Relaxed crystal structures

Cr2Mo2Te5 (P63/mmc), relaxed in r2SCAN+rVV10:
{"group": "P6_3/mmc", "cell": {"a": 3.983, "c": 34.213}, "sites": [["Cr", "4e", 0, 0, 0.2018], ["Mo", "4f", "1/3", "2/3", 0.5171], ["Te", "2c", "1/3", "2/3", 0.25], ["Te", "4f", "1/3", "2/3", 0.0632], ["Te", "4f", "1/3", "2/3", 0.6601]]}

Cr2Mo2Te5 (C2/m), relaxed in r2SCAN+rVV10:
{"group": "C2/m", "cell": {"a": 32.672, "b": 3.969, "c": 6.522, "beta": 88.79}, "sites": [["Cr", "2a", 0, 0, 0], ["Cr", "2c", 0, 0, 0.5], ["Cr", "4i", 0.2087, 0, 0.5206], ["Mo", "4i", 0.6128, 0, -0.0139], ["Mo", "4i", 0.1869, 0, 0.0072], ["Te", "4i", 0.0697, 0, 0.2176], ["Te", "4i", 0.6665, 0, 0.2826], ["Te", "4i", 0.266, 0, 0.2052], ["Te", "4i", 0.8694, 0, 0.2879], ["Te", "4i", 0.4648, 0, 0.2443]]}

Cr2Mo2Te5 (P-1), relaxed in r2SCAN+rVV10:
{"group": "P-1", "cell": {"a": 7.239, "b": 7.146, "c": 25.965, "alpha": 85.89, "beta": 93.54, "gamma": 90.33}, "sites": [["Mo", "2i", 0.2478, -0.0062, 0.1257], ["Mo", "2i", -0.2548, -0.1764, 0.1453], ["Mo", "2i", -0.0549, 0.1417, 0.1601], ["Mo", "2i", 0.0536, -0.3253, 0.1102], ["Mo", "2i", 0.0764, -0.1841, 0.2044], ["Mo", "2i", -0.0816, -0.004, 0.0665], ["Te", "2i", 0.2683, 0.1357, 0.2236], ["Te", "2i", -0.277, -0.327, 0.0507], ["Te", "2i", 0.3861, -0.3508, 0.1689], ["Te", "2i", -0.392, 0.166, 0.1036], ["Te", "2i", 0.1123, 0.3191, 0.0748], ["Te", "2i", -0.1214, 0.4953, 0.1928], ["Te", "2i", -0.2507, -0.0235, 0.239], ["Te", "2i", 0.2429, -0.1554, 0.0312], ["Te", "2i", 0.1483, -0.3602, 0.3052], ["Te", "2i", 0.6415, 0.4518, 0.3036], ["Te", "2i", 0.0119, 0.1061, 0.3651], ["Te", "2i", 0.514, -0.0465, 0.367], ["Te", "2i", -0.1173, 0.5963, 0.4334], ["Te", "2i", 0.3842, 0.4329, 0.4327], ["Te", "2i", -0.2503, 0.0849, 0.4996], ["Cr", "2i", 0.3097, 0.2939, 0.3248], ["Cr", "2i", -0.1841, -0.2303, 0.3319], ["Cr", "2i", 0.1997, 0.7807, 0.3999], ["Cr", "2i", -0.3017, 0.2714, 0.3977], ["Cr", "2i", 0.0686, 0.251, 0.4637], ["Cr", "2i", -0.432, 0.7587, 0.4664]]}

Cr2Mo2Te5 (P-1), relaxed in r2SCAN+rVV10:
{"group": "P-1", "cell": {"a": 7.256, "b": 7.105, "c": 35.102, "alpha": 94.47, "beta": 94.18, "gamma": 91.32}, "sites": [["Mo", "2i", 0.2479, 0.0817, -0.0092], ["Mo", "2i", -0.0471, 0.251, 0.0179], ["Mo", "2i", 0.0903, -0.0443, 0.0512], ["Mo", "2i", 0.2912, 0.055, 0.1922], ["Mo", "2i", -0.2102, -0.1118, 0.2086], ["Mo", "2i", 0.0003, 0.2123, 0.2192], ["Mo", "2i", 0.0896, -0.2702, 0.1823], ["Mo", "2i", -0.0451, 0.025, 0.1504], ["Cr", "2i", 0.1503, -0.0986, 0.2621], ["Cr", "2i", 0.3658, 0.4374, 0.3441], ["Cr", "2i", -0.1331, -0.0783, 0.3502], ["Cr", "2i", 0.2593, 0.9674, 0.4007], ["Cr", "2i", -0.2425, 0.4554, 0.3993], ["Cr", "2i", 0.132, 0.4705, 0.4485], ["Cr", "2i", -0.3695, 0.9843, 0.4486], ["Cr", "1b", 0, 0, 0.5], ["Cr", "1h", 0.5, 0.5, 0.5], ["Te", "2i", 0.288, 0.2915, 0.0602], ["Te", "2i", 0.389, -0.2385, 0.0214], ["Te", "2i", 0.1059, 0.3756, -0.0474], ["Te", "2i", -0.225, 0.1234, 0.0789], ["Te", "2i", 0.325, 0.2362, 0.2669], ["Te", "2i", -0.242, -0.3178, 0.1395], ["Te", "2i", 0.4279, -0.2644, 0.2255], ["Te", "2i", -0.3451, 0.2122, 0.1795], ["Te", "2i", 0.1593, 0.3537, 0.1556], ["Te", "2i", -0.0718, 0.5861, 0.2438], ["Te", "2i", -0.1733, 0.0779, 0.2796], ["Te", "2i", 0.2722, -0.1441, 0.1222], ["Te", "2i", 0.1978, -0.2284, 0.3304], ["Te", "2i", 0.6973, 0.5824, 0.3291], ["Te", "2i", 0.0697, 0.2747, 0.3757], ["Te", "2i", 0.5691, 0.1224, 0.3748], ["Te", "2i", -0.0576, 0.8014, 0.425], ["Te", "2i", 0.4446, 0.6354, 0.4244], ["Te", "2i", -0.1835, 0.325, 0.476], ["Te", "2i", 0.3186, 0.1549, 0.476]]}

Cr2Mo2Te5 (P-1), relaxed in r2SCAN+rVV10:
{"group": "P-1", "cell": {"a": 7.289, "b": 7.123, "c": 25.574, "alpha": 87.34, "beta": 95.35, "gamma": 90.6}, "sites": [["Mo", "2i", 0.4767, -0.0402, 0.2569], ["Mo", "2i", 0.1696, 0.0991, 0.2918], ["Mo", "2i", 0.3037, -0.2231, 0.3355], ["Mo", "2i", -0.0278, -0.2133, 0.2748], ["Mo", "2i", 0.2743, -0.3563, 0.2397], ["Mo", "2i", 0.1399, -0.0354, 0.1968], ["Te", "2i", 0.5056, 0.1059, 0.3576], ["Te", "2i", 0.6187, -0.3848, 0.2993], ["Te", "2i", 0.0997, 0.4595, 0.3207], ["Te", "2i", -0.003, -0.0573, 0.3746], ["Te", "2i", 0.3782, -0.4082, 0.4383], ["Te", "2i", 0.8656, 0.4362, 0.4317], ["Te", "2i", 0.2551, 0.0764, 0.502], ["Te", "2i", -0.0524, -0.36, 0.1744], ["Te", "2i", -0.1673, 0.1268, 0.2313], ["Te", "2i", 0.345, 0.2835, 0.2103], ["Te", "2i", 0.4615, -0.194, 0.1608], ["Te", "2i", 0.0626, 0.1414, 0.0961], ["Te", "2i", -0.4329, 0.3287, 0.097], ["Te", "2i", 0.185, -0.3322, 0.0317], ["Te", "2i", -0.313, -0.1762, 0.0332], ["Cr", "2i", 0.5511, 0.2515, 0.4614], ["Cr", "2i", 0.0645, -0.2608, 0.471], ["Cr", "2i", 0.6721, -0.2296, 0.3993], ["Cr", "2i", -0.1074, 0.4757, 0.0704], ["Cr", "2i", 0.387, 0.0132, 0.0667], ["Cr", "1a", 0, 0, 0], ["Cr", "1e", 0.5, 0.5, 0]]}

Cr2Mo2Te5 (P-1), relaxed in r2SCAN+rVV10:
{"group": "P-1", "cell": {"a": 7.197, "b": 10.777, "c": 12.502, "alpha": 74.94, "beta": 75.72, "gamma": 81.21}, "sites": [["Cr", "2i", 0.1501, 0.3257, 0.4437], ["Cr", "2i", 0.23, 0.5206, 0.5608], ["Cr", "2i", 0.2931, 0.2191, 0.1815], ["Cr", "2i", 0.2947, 0.7293, 0.6884], ["Mo", "2i", 0.0909, 0.5978, 0.3684], ["Mo", "2i", 0.1036, 0.1084, 0.8572], ["Mo", "2i", 0.1384, 0.852, 0.9528], ["Mo", "2i", 0.2076, 0.018, 0.0575], ["Te", "2i", 0.0277, 0.4277, 0.2423], ["Te", "2i", 0.0334, 0.9387, 0.736], ["Te", "2i", 0.1815, 0.2869, 0.9682], ["Te", "2i", 0.1871, 0.7791, 0.4692], ["Te", "2i", 0.256, 0.7543, 0.1542], ["Te", "2i", 0.2634, 0.2639, 0.6419], ["Te", "2i", 0.3955, 0.643, 0.8898], ["Te", "2i", 0.3955, 0.1313, 0.3848], ["Te", "2i", 0.4585, 0.477, 0.3585], ["Te", "2i", 0.4643, 0.9929, 0.8548]]}
